Relaxed structures: K2SrSnS4

Biaxial strain was applied to K2SrSnS4 in the (001) plane. Positive strain is tensile. The atoms and the rest of the lattice relaxed, so that the only stress is the imposed one.

K2SrSnS4 (I-42m), relaxed in PBEsol (our DFT code):
{"group": "I-42m", "cell": {"a": 7.593, "c": 7.231}, "sites": [["K", "4c", 0, 0.5, 0], ["S", "8i", 0.1813, 0.1813, 0.6998], ["Sn", "2b", 0, 0, 0.5], ["Sr", "2a", 0, 0, 0]]}

K2SrSnS4 (I-42m), relaxed in WC (Quantum ESPRESSO):
{"group": "I-42m", "cell": {"a": 7.594, "c": 7.232}, "sites": [["K", "4c", 0, 0.5, 0], ["S", "8i", 0.1814, 0.1814, 0.6999], ["Sn", "2b", 0, 0, 0.5], ["Sr", "2a", 0, 0, 0]]}

K2SrSnS4 (I-42m), relaxed in r2SCAN+D3(BJ) (our DFT code):
{"group": "I-42m", "cell": {"a": 7.599, "c": 7.268}, "sites": [["K", "4c", 0, 0.5, 0], ["S", "8i", 0.1809, 0.1809, 0.6981], ["Sn", "2b", 0, 0, 0.5], ["Sr", "2a", 0, 0, 0]]}

K2SrSnS4 (I-42m), -1.5% biaxial strain in the (001) plane, relaxed in r2SCAN (our DFT code):
{"group": "I-42m", "cell": {"a": 7.585, "c": 7.345}, "sites": [["K", "4c", 0, 0.5, 0], ["S", "8i", 0.1806, 0.1806, 0.6974], ["Sn", "2b", 0, 0, 0.5], ["Sr", "2a", 0, 0, 0]]}

K2SrSnS4 (I-42m), -1.5% biaxial strain in the (001) plane, relaxed in PBEsol (our DFT code):
{"group": "I-42m", "cell": {"a": 7.479, "c": 7.261}, "sites": [["K", "4c", 0, 0.5, 0], ["S", "8i", 0.1835, 0.1835, 0.6996], ["Sn", "2b", 0, 0, 0.5], ["Sr", "2a", 0, 0, 0]]}

K2SrSnS4 (I-42m), -1.5% biaxial strain in the (001) plane, relaxed in WC (Quantum ESPRESSO):
{"group": "I-42m", "cell": {"a": 7.481, "c": 7.262}, "sites": [["K", "4c", 0, 0.5, 0], ["S", "8i", 0.1837, 0.1837, 0.6998], ["Sn", "2b", 0, 0, 0.5], ["Sr", "2a", 0, 0, 0]]}

K2SrSnS4 (I-42m), -1.5% biaxial strain in the (001) plane, relaxed in r2SCAN+D3(BJ) (our DFT code):
{"group": "I-42m", "cell": {"a": 7.485, "c": 7.3}, "sites": [["K", "4c", 0, 0.5, 0], ["S", "8i", 0.1831, 0.1831, 0.6979], ["Sn", "2b", 0, 0, 0.5], ["Sr", "2a", 0, 0, 0]]}

K2SrSnS4 (I-42m), -3% biaxial strain in the (001) plane, relaxed in r2SCAN (our DFT code):
{"group": "I-42m", "cell": {"a": 7.469, "c": 7.38}, "sites": [["K", "4c", 0, 0.5, 0], ["S", "8i", 0.1828, 0.1828, 0.6972], ["Sn", "2b", 0, 0, 0.5], ["Sr", "2a", 0, 0, 0]]}

K2SrSnS4 (I-42m), -3% biaxial strain in the (001) plane, relaxed in PBEsol (our DFT code):
{"group": "I-42m", "cell": {"a": 7.365, "c": 7.295}, "sites": [["K", "4c", 0, 0.5, 0], ["S", "8i", 0.1858, 0.1858, 0.6995], ["Sn", "2b", 0, 0, 0.5], ["Sr", "2a", 0, 0, 0]]}

K2SrSnS4 (I-42m), -3% biaxial strain in the (001) plane, relaxed in WC (Quantum ESPRESSO):
{"group": "I-42m", "cell": {"a": 7.367, "c": 7.296}, "sites": [["K", "4c", 0, 0.5, 0], ["S", "8i", 0.1859, 0.1859, 0.6997], ["Sn", "2b", 0, 0, 0.5], ["Sr", "2a", 0, 0, 0]]}

K2SrSnS4 (I-42m), -3% biaxial strain in the (001) plane, relaxed in r2SCAN+D3(BJ) (our DFT code):
{"group": "I-42m", "cell": {"a": 7.371, "c": 7.336}, "sites": [["K", "4c", 0, 0.5, 0], ["S", "8i", 0.1852, 0.1852, 0.6978], ["Sn", "2b", 0, 0, 0.5], ["Sr", "2a", 0, 0, 0]]}

K2SrSnS4 (I-42m), -4.5% biaxial strain in the (001) plane, relaxed in r2SCAN (our DFT code):
{"group": "I-42m", "cell": {"a": 7.354, "c": 7.419}, "sites": [["K", "4c", 0, 0.5, 0], ["S", "8i", 0.185, 0.185, 0.697], ["Sn", "2b", 0, 0, 0.5], ["Sr", "2a", 0, 0, 0]]}

K2SrSnS4 (I-42m), -4.5% biaxial strain in the (001) plane, relaxed in PBEsol (our DFT code):
{"group": "I-42m", "cell": {"a": 7.252, "c": 7.335}, "sites": [["K", "4c", 0, 0.5, 0], ["S", "8i", 0.1881, 0.1881, 0.6994], ["Sn", "2b", 0, 0, 0.5], ["Sr", "2a", 0, 0, 0]]}

K2SrSnS4 (I-42m), -4.5% biaxial strain in the (001) plane, relaxed in WC (Quantum ESPRESSO):
{"group": "I-42m", "cell": {"a": 7.253, "c": 7.335}, "sites": [["K", "4c", 0, 0.5, 0], ["S", "8i", 0.1882, 0.1882, 0.6996], ["Sn", "2b", 0, 0, 0.5], ["Sr", "2a", 0, 0, 0]]}

K2SrSnS4 (I-42m), -4.5% biaxial strain in the (001) plane, relaxed in r2SCAN+D3(BJ) (our DFT code):
{"group": "I-42m", "cell": {"a": 7.257, "c": 7.377}, "sites": [["K", "4c", 0, 0.5, 0], ["S", "8i", 0.1873, 0.1873, 0.6977], ["Sn", "2b", 0, 0, 0.5], ["Sr", "2a", 0, 0, 0]]}

K2SrSnS4 (I-42m), -4.5% biaxial strain in the (001) plane, other dimensions held, relaxed in r2SCAN (our DFT code):
{"group": "I-42m", "cell": {"a": 7.354, "c": 7.315}, "sites": [["K", "4c", 0, 0.5, 0], ["S", "8i", 0.1857, 0.1857, 0.698], ["Sn", "2b", 0, 0, 0.5], ["Sr", "2a", 0, 0, 0]]}

K2SrSnS4 (I-42m), -4.5% biaxial strain in the (001) plane, other dimensions held, relaxed in PBEsol (our DFT code):
{"group": "I-42m", "cell": {"a": 7.252, "c": 7.231}, "sites": [["K", "4c", 0, 0.5, 0], ["S", "8i", 0.1888, 0.1888, 0.7004], ["Sn", "2b", 0, 0, 0.5], ["Sr", "2a", 0, 0, 0]]}

K2SrSnS4 (I-42m), -4.5% biaxial strain in the (001) plane, other dimensions held, relaxed in WC (Quantum ESPRESSO):
{"group": "I-42m", "cell": {"a": 7.253, "c": 7.232}, "sites": [["K", "4c", 0, 0.5, 0], ["S", "8i", 0.1889, 0.1889, 0.7005], ["Sn", "2b", 0, 0, 0.5], ["Sr", "2a", 0, 0, 0]]}

K2SrSnS4 (I-42m), -4.5% biaxial strain in the (001) plane, other dimensions held, relaxed in r2SCAN+D3(BJ) (our DFT code):
{"group": "I-42m", "cell": {"a": 7.257, "c": 7.268}, "sites": [["K", "4c", 0, 0.5, 0], ["S", "8i", 0.1881, 0.1881, 0.6988], ["Sn", "2b", 0, 0, 0.5], ["Sr", "2a", 0, 0, 0]]}
